Relaxed structures: Sr2AgO2Br

In Sr2AgO2Br, every Br atom was replaced by Cl or I. Each began in the structure of Sr2AgO2Br, and the atoms and the lattice relaxed within its symmetry.

Sr2AgO2Br (R-3m), relaxed in r2SCAN (VASP):
{"group": "R-3m", "cell": {"a": 4.021, "c": 29.916}, "sites": [["Ag", "3a", 0, 0, 0], ["Br", "3b", 0, 0, 0.5], ["O", "6c", 0, 0, 0.068], ["Sr", "6c", 0, 0, 0.2434]]}

Sr2AgO2Br (R-3m), relaxed in PBEsol (VASP):
{"group": "R-3m", "cell": {"a": 3.993, "c": 29.555}, "sites": [["Ag", "3a", 0, 0, 0], ["Br", "3b", 0, 0, 0.5], ["O", "6c", 0, 0, 0.0681], ["Sr", "6c", 0, 0, 0.2434]]}

Sr2AgO2Br (R-3m), relaxed in WC (ABINIT):
{"group": "R-3m", "cell": {"a": 3.981, "c": 29.556}, "sites": [["Ag", "3a", 0, 0, 0], ["Br", "3b", 0, 0, 0.5], ["O", "6c", 0, 0, 0.0683], ["Sr", "6c", 0, 0, 0.2434]]}

Sr2AgO2Br (R-3m), relaxed in SOGGA (VASP):
{"group": "R-3m", "cell": {"a": 3.986, "c": 29.454}, "sites": [["Ag", "3a", 0, 0, 0], ["Br", "3b", 0, 0, 0.5], ["O", "6c", 0, 0, 0.0682], ["Sr", "6c", 0, 0, 0.2434]]}

Sr2AgO2Br (R-3m), relaxed in SCAN (VASP):
{"group": "R-3m", "cell": {"a": 4.018, "c": 29.725}, "sites": [["Ag", "3a", 0, 0, 0], ["Br", "3b", 0, 0, 0.5], ["O", "6c", 0, 0, 0.068], ["Sr", "6c", 0, 0, 0.2435]]}

Sr2AgO2Cl (R-3m), relaxed in PBEsol (VASP):
{"group": "R-3m", "cell": {"a": 3.964, "c": 28.718}, "sites": [["Ag", "3a", 0, 0, 0], ["Cl", "3b", 0, 0, 0.5], ["O", "6c", 0, 0, 0.0701], ["Sr", "6c", 0, 0, 0.2401]]}

Sr2AgO2I (R-3m), relaxed in WC (ABINIT):
{"group": "R-3m", "cell": {"a": 4.033, "c": 30.751}, "sites": [["Ag", "3a", 0, 0, 0], ["I", "3b", 0, 0, 0.5], ["O", "6c", 0, 0, 0.0656], ["Sr", "6c", 0, 0, 0.248]]}

Sr2AgO2I (R-3m), relaxed in SOGGA (VASP):
{"group": "R-3m", "cell": {"a": 4.035, "c": 30.639}, "sites": [["Ag", "3a", 0, 0, 0], ["I", "3b", 0, 0, 0.5], ["O", "6c", 0, 0, 0.0655], ["Sr", "6c", 0, 0, 0.248]]}

Sr2AgO2I (R-3m), relaxed in SCAN (VASP):
{"group": "R-3m", "cell": {"a": 4.08, "c": 30.92}, "sites": [["Ag", "3a", 0, 0, 0], ["I", "3b", 0, 0, 0.5], ["O", "6c", 0, 0, 0.0653], ["Sr", "6c", 0, 0, 0.2483]]}

Sr2AgO2I (R-3m), held on the lattice of Sr2AgO2Br, relaxed in r2SCAN (VASP):
{"group": "R-3m", "cell": {"a": 4.022, "c": 29.917}, "sites": [["Ag", "3a", 0, 0, 0], ["I", "3b", 0, 0, 0.5], ["O", "6c", 0, 0, 0.067], ["Sr", "6c", 0, 0, 0.2471]]}

Sr2AgO2I (R-3m), held on the lattice of Sr2AgO2Br, relaxed in PBEsol (VASP):
{"group": "R-3m", "cell": {"a": 3.993, "c": 29.555}, "sites": [["Ag", "3a", 0, 0, 0], ["I", "3b", 0, 0, 0.5], ["O", "6c", 0, 0, 0.0673], ["Sr", "6c", 0, 0, 0.247]]}
